Relaxed structures: amorphous Al54Hf24Zr22 oxide

A learned potential made each cell by melting and quenching, and DFT then relaxed it at 0 K.

A cell of the glass, with its volume free (Al20Hf9O64Zr8), relaxed in r2SCAN+rVV10:
101
Lattice="10.5277 0 0 0 10.5277 0 0 0 10.5277" pbc="T T T"
O 3.905 8.534 0.044
Al 5.685 7.819 0.185
Al 3.551 10.268 0.311
Al 8.341 5.896 0.448
O 10.025 6.454 0.549
Al 10.063 3.329 0.592
O 4.846 6.24 0.557
O 1.881 0.235 0.66
Al 5.771 4.793 0.862
O 4.857 0.704 1.049
O 9.643 1.678 1.037
Al 2.288 3.831 1.086
O 5.459 3.134 1.338
O 2.261 5.565 1.388
O 7.362 0.103 1.465
Hf 3.36 7.262 1.572
O 10.106 9.775 1.567
O 7.231 5.323 1.691
O 5.862 8.288 1.857
O 1.398 7.866 2.096
O 0.217 3.86 2.211
O 2.804 2.858 2.415
O 3.518 9.457 2.434
Hf 1.447 9.877 2.433
Zr 0.403 6.079 2.512
Zr 5.667 10.038 2.613
Zr 8.943 0.426 2.702
Zr 4.65 2.891 3.205
O 4.962 4.954 3.246
O 9.143 6.101 3.218
O 0.592 0.962 3.523
O 3.705 7.136 3.503
Al 0.19 2.73 3.64
O 8.956 2.277 3.703
Zr 7.215 5.478 3.825
O 7.377 10.348 4.046
O 4.917 1.067 4.093
O 1.523 5.566 4.197
O 6.531 3.293 4.354
Al 3.46 8.634 4.406
O 1.961 9.481 4.423
O 9.783 9.486 4.567
O 6.904 7.163 4.68
O 5.159 9.125 4.684
Zr 3.591 5.506 4.754
O 3.655 3.409 5.064
O 0.372 3.372 5.289
Al 0.724 10.492 5.252
Al 5.736 0.168 5.38
O 8.388 4.728 5.408
Hf 7.989 2.728 5.457
Al 8.413 10.309 5.623
Al 0.805 5.056 5.775
Al 5.583 7.551 5.774
O 3.647 7.488 5.884
Al 9.947 8.196 5.885
O 5.3 5.645 5.951
O 10.205 6.48 5.987
O 9.669 1.036 6.07
O 1.768 1.108 6.1
O 7.117 0.934 6.201
Zr 3.527 2.021 6.496
O 8.454 8.839 6.632
O 0.686 9.133 6.639
O 4.577 0.271 6.715
O 2.313 5.441 6.659
Hf 8.915 5.415 7.256
O 5.819 8.489 7.291
Hf 0.336 2.177 7.351
O 7.793 3.587 7.541
Al 2.947 7.003 7.538
O 0.101 4.342 7.614
O 7.137 6.256 7.717
O 2.217 2.899 7.752
Zr 5.638 4.812 7.809
O 4.854 2.917 7.862
O 3.08 8.762 8.029
Al 1.484 9.497 8.141
Al 4.649 9.683 8.146
O 4.016 5.805 8.419
Hf 7.615 8.201 8.418
O 1.023 0.614 8.538
O 9.376 7.033 8.505
Hf 2.195 4.587 8.783
O 1.605 6.558 8.847
O 9.549 2.035 9
O 4.024 0.506 9.248
Al 7.972 2.975 9.218
O 8.614 9.848 9.5
O 6.88 1.631 9.64
Al 0.185 7.233 9.634
O 0.633 8.907 9.584
O 6.094 9.31 9.556
O 6.242 4.154 9.721
Hf 4.943 2.282 10.006
Hf 10.354 0.261 10.167
O 3.459 3.68 10.214
O 7.297 7.14 10.22
Al 7.187 0.031 10.254
O 1.031 3.72 10.299
O 8.763 4.23 10.294

A cell of the glass, with its volume free (Al20Hf9O64Zr8), relaxed in r2SCAN+rVV10:
101
Lattice="10.5535 0 0 0 10.5535 0 0 0 10.5535" pbc="T T T"
Al 6.695 2.689 0.189
O 2.157 2.731 0.282
Al 8.746 7.955 0.251
Al 1.126 6.698 0.408
O 8.997 9.729 0.353
O 7.61 1.269 0.455
O 7.425 5.826 0.627
Zr 5.963 7.313 0.767
O 5.695 9.784 0.823
Hf 3.937 3.478 0.92
O 10.075 7.068 1.181
O 2.329 9.705 1.318
O 8.922 4.106 1.424
O 10.025 1.745 1.465
Hf 1.328 1.104 1.64
O 6.05 3.31 1.749
O 4.229 7.794 1.66
O 7.614 8.148 1.693
Hf 7.44 10.179 1.674
O 1.841 6.959 2.024
O 4.125 1.327 2.21
Hf 4.236 9.737 2.22
O 5.671 6 2.543
Al 10.007 3.225 2.587
O 3.381 4.385 2.594
Zr 7.447 5.01 2.674
Al 5.677 1.939 2.838
Al 10.469 6.372 2.811
Al 1.597 8.608 2.843
O 0.501 4.714 2.858
O 7.227 1.095 3.094
O 1.175 2.451 3.148
O 0.776 10.207 3.1
Zr 3.827 6.563 3.276
O 5.83 9.515 3.478
O 8.894 6.044 3.608
Al 1.971 4.029 3.701
O 3.151 8.7 3.735
O 8.607 3.468 3.84
O 0.417 7.681 3.895
O 5.636 2.558 4.417
O 2.453 5.66 4.525
Al 0.352 0.118 4.699
O 9.713 1.329 4.931
Zr 7.668 1.901 5.072
O 6.89 5.101 5.059
O 4.951 7.141 5.055
O 2.476 3.182 5.345
Hf 5.437 9.2 5.381
Hf 8.855 4.987 5.564
Al 0.044 7.678 5.587
O 4.292 0.274 5.658
O 0.284 4.495 5.693
O 7.074 0.096 5.843
O 1.573 0.751 5.836
O 10.406 9.392 5.79
Hf 4.475 2.618 6.028
Al 5.588 5.776 6.009
O 9.091 6.977 6.15
O 4.315 4.602 6.348
Zr 0.41 2.469 6.412
O 8.874 3.028 6.472
Zr 2.203 5.098 6.464
O 1.28 7.052 6.667
O 6.371 2.733 6.793
O 6.544 8.522 7.031
Zr 2.937 10.548 7.163
O 3.832 8.662 7.355
Al 10.366 9.943 7.46
Al 7.389 10.379 7.607
O 8.375 5.058 7.72
O 5.955 6.144 7.73
O 3.847 1.738 7.769
O 10.511 1.084 7.883
Al 7.729 3.135 7.886
O 1.521 3.564 7.876
Hf 7.964 7.137 7.887
Al 2.275 7.702 8.019
O 8.825 9.339 7.992
O 1.382 9.362 8.041
O 3.026 6.071 8.103
O 7.988 1.354 8.364
Al 5.446 8.606 8.511
O 5.817 10.363 8.519
Al 4.576 5.921 8.873
Al 4.665 0.951 9.169
O 9.27 6.891 9.408
O 3.328 10.417 9.373
O 9.97 3.086 9.597
Al 1.129 3.569 9.599
O 7.398 3.7 9.551
O 4.664 7.51 9.635
O 7.059 8.042 9.581
O 1.801 7.836 9.822
Zr 9.417 1.081 9.942
Al 1.935 9.608 10.048
Hf 9.019 4.921 10.125
O 5.089 2.192 10.243
O 0.73 5.16 10.236
O 0.757 0.33 10.326
O 4.442 4.911 10.284

A cell of the glass, with its volume free (Al20Hf9O64Zr8), relaxed in r2SCAN+rVV10:
101
Lattice="10.4604 0 0 0 10.4604 0 0 0 10.4604" pbc="T T T"
O 4.538 8.055 0.126
O 3.604 2.613 0.175
Al 0.571 5.23 0.263
O 7.104 2.952 0.409
O 2.306 5.693 0.363
Hf 0.374 8.874 0.51
O 10.291 6.903 0.754
Zr 6.423 8.204 0.846
O 1.303 0.741 0.933
Al 8.618 6.225 0.961
O 1.159 3.603 1.184
Hf 7.639 0.931 1.27
O 7.01 5.422 1.344
O 9.24 9.82 1.411
Al 2.945 3.55 1.531
Zr 3.51 6.793 1.477
O 2.057 8.428 1.513
O 9.115 2.4 1.573
Al 0.383 2.058 1.785
Al 7.951 3.868 1.774
O 6.025 1.628 2.288
O 3.82 4.861 2.375
O 8 7.388 2.353
O 6.659 9.573 2.399
O 4.032 9.853 2.525
O 9.143 5.032 2.602
O 5.346 7.354 2.568
Al 4.471 1.07 2.819
O 3.172 2.265 2.799
O 6.878 3.823 3.282
Zr 8.55 9.138 3.263
Hf 6.755 5.874 3.426
O 2.733 7.035 3.385
Zr 2.245 9.055 3.416
O 8.288 0.773 3.462
O 0.461 1.781 3.542
Al 5.292 8.966 3.547
O 0.214 9.224 3.786
O 1.404 4.293 4.109
Zr 3.236 5.246 4.316
O 5.133 0.75 4.482
Hf 6.789 2.099 4.453
Hf 9.833 4.853 4.491
O 2.46 0.282 4.618
Hf 2.156 2.287 4.699
O 0.111 6.818 4.788
O 3.864 8.749 4.841
O 6.279 8.513 4.94
O 8.811 3.094 5.021
O 5.219 5.932 4.964
Hf 9.645 1.271 5.106
O 7.924 5.635 5.068
O 3.606 3.57 5.315
O 8.595 8.828 5.26
Al 10.281 8.552 5.476
Al 3.917 10.399 5.669
O 7.71 0.822 5.891
O 6.055 3.202 5.964
O 2.822 6.272 6.123
O 0.769 2.218 6.155
Al 1.089 6.429 6.235
Al 7.124 9.594 6.174
Zr 4.645 7.49 6.333
O 10.437 10.243 6.284
O 0.242 4.922 6.473
O 3.614 1.457 6.582
Zr 6.848 4.937 6.789
Al 4.357 3.094 6.901
O 0.706 7.969 6.931
O 5.393 9.897 6.899
O 6.322 6.909 7.349
O 3.064 9.597 7.365
O 4.887 4.659 7.719
O 8.637 6.01 7.742
Al 1.136 2.683 7.815
O 7.788 9.092 7.804
O 2.626 3.637 7.921
Hf 1.069 9.785 7.898
Al 4.408 0.555 7.987
Al 9.998 4.999 8.076
O 3.795 7.268 8.245
Al 7.742 7.384 8.293
O 5.126 2.119 8.37
O 10.035 3.263 8.466
O 7.315 3.883 8.51
O 1.562 1.211 8.716
Hf 3.096 5.438 8.788
O 0.941 5.58 8.931
Al 8.296 10.149 9.131
Al 3.525 8.74 9.225
O 9.938 9.501 9.227
O 1.797 8.703 9.5
O 3.862 0.029 9.615
O 8.497 1.324 9.637
Al 8.578 3.097 9.563
Zr 5.543 3.576 9.679
O 7.789 7.313 10.066
Al 2.589 1.174 10.21
O 4.567 5.223 10.189
O 6.96 9.932 10.332
O 9.25 4.691 10.447

A cell of the glass, with its volume free (Al20Hf9O64Zr8), relaxed in r2SCAN+rVV10:
101
Lattice="10.692 0 0 0 10.692 0 0 0 10.692" pbc="T T T"
O 6.351 7.292 0.267
O 3.96 2.34 0.364
O 3.371 10.049 0.405
O 1.201 6.567 0.56
O 9.406 3.189 0.701
O 8.738 10.288 0.74
Al 5.642 2.51 0.799
O 9.229 6.018 0.821
Zr 3.379 4.444 0.975
O 0.221 9.078 1.05
Zr 6.712 9.521 1.162
O 3.989 6.451 1.251
Al 7.572 6.492 1.29
Hf 2.888 0.946 1.369
O 6.837 1.352 1.459
Al 1.3 7.84 1.715
O 5.244 3.801 1.929
Al 9.232 4.491 1.878
O 1.163 0.742 2.238
O 7.559 4.995 2.222
O 7.932 7.992 2.175
O 2.305 3.87 2.486
O 5.341 8.968 2.607
Al 4.245 7.452 2.718
O 2.682 8.311 2.671
Hf 9.564 9.238 2.678
O 4.052 0.748 2.856
O 7.737 10.27 3.046
Al 7.573 1.304 3.101
O 8.561 2.76 3.304
O 10.338 4.607 3.289
O 0.321 7.889 3.257
O 5.645 6.535 3.436
Zr 6.38 3.948 3.675
Al 1.048 0.715 3.95
O 2.931 6.042 4.073
O 10.2 10.556 4.149
O 6.411 1.895 4.229
Zr 6.808 8.28 4.189
Hf 1.536 4.427 4.25
Hf 4.191 10.239 4.396
Al 9.262 3.845 4.52
O 1.278 2.302 4.608
O 8.761 8.475 4.627
Hf 1.865 7.776 4.668
O 4.021 8.16 4.761
O 2.054 10.182 4.92
O 7.895 4.833 4.976
O 5.112 4.289 5.087
O 6.084 9.9 5.087
Hf 4.651 6.16 5.333
O 0.819 6.2 5.416
Al 9.373 9.846 5.558
O 4.548 1.003 5.683
Al 6.49 0.921 5.825
O 6.475 7.013 5.79
O 10.329 3.732 5.885
O 8.195 0.25 6.129
O 2.25 4.1 6.181
Al 1.117 2.504 6.413
Al 7.632 5.853 6.416
O 7.565 2.462 6.571
O 2.203 8.292 6.709
O 10.653 1.082 6.834
O 10.298 9.156 6.9
O 9.198 6.451 6.988
O 2.388 1.437 7.117
Hf 0.21 5.284 7.15
Hf 1.554 10.269 7.112
O 3.991 5.995 7.206
Al 8.939 1.408 7.342
Al 4.182 1.149 7.391
O 6.046 0.703 7.662
O 6.872 5.072 7.76
Al 9.149 8.038 7.767
O 7.538 8.6 7.825
Al 2.924 7.208 7.871
O 4.53 2.862 7.957
O 0.948 3.417 7.986
O 3.612 10.263 8.005
Zr 6.598 3.23 8.112
Zr 3.038 4.266 8.236
O 1.719 6.026 8.282
Al 6.97 10.087 8.458
O 8.894 2.639 8.73
O 8.617 0.169 8.839
O 1.419 9.68 9.106
O 10.191 5.135 9.194
O 3.756 7.845 9.322
O 9.865 7.944 9.398
Al 3.193 9.521 9.504
Zr 0.126 3.271 9.802
O 4.311 5.122 9.753
Hf 10.31 9.906 10.028
O 6.692 2.747 10.112
O 6.26 10.105 10.072
O 10.618 1.216 10.186
O 2.041 3.816 10.2
Al 10.426 6.481 10.296
Al 4.752 6.738 10.352
Zr 8.398 1.584 10.527

A cell of the glass, with its volume free (Al20Hf9O64Zr8), relaxed in r2SCAN+rVV10:
101
Lattice="10.4694 0 0 0 10.4694 0 0 0 10.4694" pbc="T T T"
O 7.132 1.006 0.143
O 2.555 5.559 0.384
O 7.77 6.189 0.386
Hf 0.343 1.581 0.614
Zr 5.515 10.129 0.591
O 9.226 2.941 0.698
Al 7.462 2.567 0.919
Al 6.268 5.285 0.934
O 0.05 5.603 0.946
Al 8.089 7.796 0.93
O 3.793 8.913 0.894
O 1.263 10.237 0.88
O 4.374 1.623 1.003
O 1.839 2.981 1.029
O 1.291 7.8 1.37
O 9.191 10.318 1.361
O 6.651 8.554 1.454
Al 0.081 9.095 1.677
O 6.247 3.605 1.889
Al 2.239 4.567 1.864
Al 2.917 7.86 2.084
O 9.273 7.804 2.234
O 5.482 6.302 2.254
Al 4.789 2.621 2.424
O 3.817 4.041 2.487
Al 9.857 6.107 2.53
O 10.339 1.638 2.671
O 8.542 5.002 2.708
O 7.615 1.895 2.835
O 5.733 10.338 2.762
Al 8.878 0.679 2.859
O 2.778 6.217 2.91
O 1.045 4.339 3.237
Hf 5.765 8.235 3.265
O 0.443 9.411 3.418
O 3.701 8.579 3.451
Al 4.441 5.47 3.556
Al 0.454 2.793 3.821
Zr 7.736 3.758 3.917
O 4.64 1.917 4.118
O 10.456 6.663 4.094
O 8.243 10.203 4.21
O 1.702 1.686 4.353
O 5.923 4.677 4.413
O 7.552 7.646 4.385
Hf 6.371 0.537 4.554
Al 1.242 10.421 4.605
Hf 1.713 5.724 4.727
Hf 9.482 8.421 4.671
O 9.526 3.078 4.83
O 4.934 6.909 4.763
O 3.471 4.729 5.038
Al 3.237 1.461 5.141
O 5.468 9.314 5.15
Al 3.732 8.528 5.312
O 2.862 10.209 5.319
O 6.756 2.437 5.477
O 2.179 7.501 5.552
O 8.133 4.987 5.657
O 10.415 10.092 5.733
Hf 6.657 6.398 5.755
Zr 5.02 3.691 6.043
O 0.846 4.787 6.295
O 3.438 2.48 6.557
O 9.923 7.638 6.558
O 6.266 0.405 6.827
Hf 9.504 3.905 6.788
O 0.711 2.234 6.886
O 5.584 5.314 7.133
Al 7.042 1.896 7.191
O 3.893 8.386 7.164
O 6.931 7.694 7.293
O 8.712 2.138 7.426
Zr 10.345 0.531 7.594
Zr 1.668 7.486 7.572
Zr 1.95 3.55 7.77
Hf 5.588 9.265 7.772
O 5.996 3.055 7.898
O 2.661 5.591 7.97
O 8.693 9.749 7.967
O 1.255 9.487 8.145
O 8.233 5.196 8.222
Zr 8.815 7.735 8.225
Al 6.46 4.623 8.639
O 0.131 3.915 8.756
O 0.118 6.71 8.973
O 4.371 10.282 9.211
O 3.453 3.577 9.256
O 9.774 0.842 9.54
O 1.985 1.353 9.506
Al 3.612 5.361 9.461
O 2.441 7.681 9.466
O 6.686 9.284 9.503
O 5.321 5.501 9.837
Hf 2.523 9.708 9.8
Al 8.361 10.239 9.881
O 7.207 3.889 10.15
Zr 9.212 4.677 10.068
O 9.093 8.534 10.16
Al 3.128 2.338 10.429
Al 1.2 6.681 10.445

A cell of the glass, with its volume free (Al20Hf8O64Zr9), relaxed in r2SCAN+rVV10:
101
Lattice="10.6336 0 0 0 10.6336 0 0 0 10.6336" pbc="T T T"
O 3.868 1.591 0.07
O 8.044 10.016 0.13
Al 3.849 8.479 0.172
Hf 1.057 7.229 0.299
O 5.125 9.667 0.54
O 9.588 1.46 0.606
O 6.532 1.579 0.567
O 10.487 5.561 0.622
Al 2.33 2.282 0.652
O 4.828 7.119 0.724
Al 3.711 5.359 0.768
Al 10.578 0.008 0.885
Zr 6.4 3.614 1.046
O 2.467 8.525 1.235
O 2.713 3.832 1.318
O 1.467 0.905 1.464
O 8.061 4.524 1.52
Zr 8.748 6.418 1.616
Zr 5.131 0.697 1.702
O 10.266 7.816 1.78
O 2.547 6.19 1.938
O 7.078 7.606 1.878
O 0.127 3.382 2.132
O 5.067 5.109 2.157
Al 5.49 6.907 2.468
O 10.151 10.326 2.613
O 5.536 2.63 2.66
Al 1.972 0.253 3.037
Zr 1.528 4.722 3.001
Al 2.6 7.709 2.973
O 3.597 0.814 3.107
Hf 10.035 1.832 3.135
Al 0.101 8.708 3.231
O 5.898 10.475 3.416
O 8.098 1.483 3.528
O 1.776 9.243 3.539
O 4.245 7.647 3.64
O 8.855 6.153 3.665
O 1.131 6.835 3.709
Hf 5.11 4.211 4.019
O 6.161 6.259 4.02
O 1.043 1.222 4.175
O 2.901 3.998 4.174
Al 7.32 0.162 4.328
Al 10.304 6.416 4.722
O 7.069 4.08 4.766
O 0.343 4.771 4.755
O 10.005 8.224 4.751
Hf 4.615 0.815 4.917
O 9.686 2.662 4.942
Al 7.624 5.818 4.966
Al 7.911 2.603 5.235
Al 5.054 7.002 5.392
O 4.527 2.697 5.482
O 4.403 5.344 5.535
O 6.698 1.277 5.639
O 7.881 9.73 5.575
O 2.868 0.313 5.861
Al 1.179 0.884 5.895
Al 9.455 9.226 6.007
O 5.186 9.846 6.056
O 9.161 5.884 6.222
O 6.77 6.891 6.254
Hf 3.171 3.991 6.438
Hf 10.291 4.015 6.549
O 10.549 10.474 6.506
O 4.029 7.644 6.711
O 1.106 2.445 6.79
O 8.416 3.134 6.879
O 1.588 5.156 6.996
O 1.746 8.457 7.062
Hf 3.521 9.527 7.319
Zr 6.727 10.31 7.4
O 9.286 8.49 7.587
O 4.016 5.15 7.935
Zr 7.947 6.833 7.938
O 3.288 2.589 8.11
Zr 2.552 6.678 8.069
O 1.812 0.205 8.32
O 4.943 0.206 8.335
Hf 0.447 9.244 8.343
Al 1.702 1.947 8.416
Al 7.574 3.052 8.37
O 7.079 5.016 8.362
O 7.76 1.041 8.544
O 5.807 2.859 8.523
O 6.724 8.546 8.483
O 10.117 4.143 8.634
Al 5.418 4.586 8.725
Al 4.538 1.755 9.039
O 0.688 7.285 8.981
O 3.386 8.52 9.135
O 1.157 2.531 9.97
O 8.083 3.074 10.066
O 2.634 6.106 10.089
O 8.154 6.975 10.118
Al 8.036 1.127 10.354
O 5.057 4.52 10.423
O 0.319 9.418 10.359
Zr 10.047 3.661 10.539
Zr 6.882 8.508 10.621
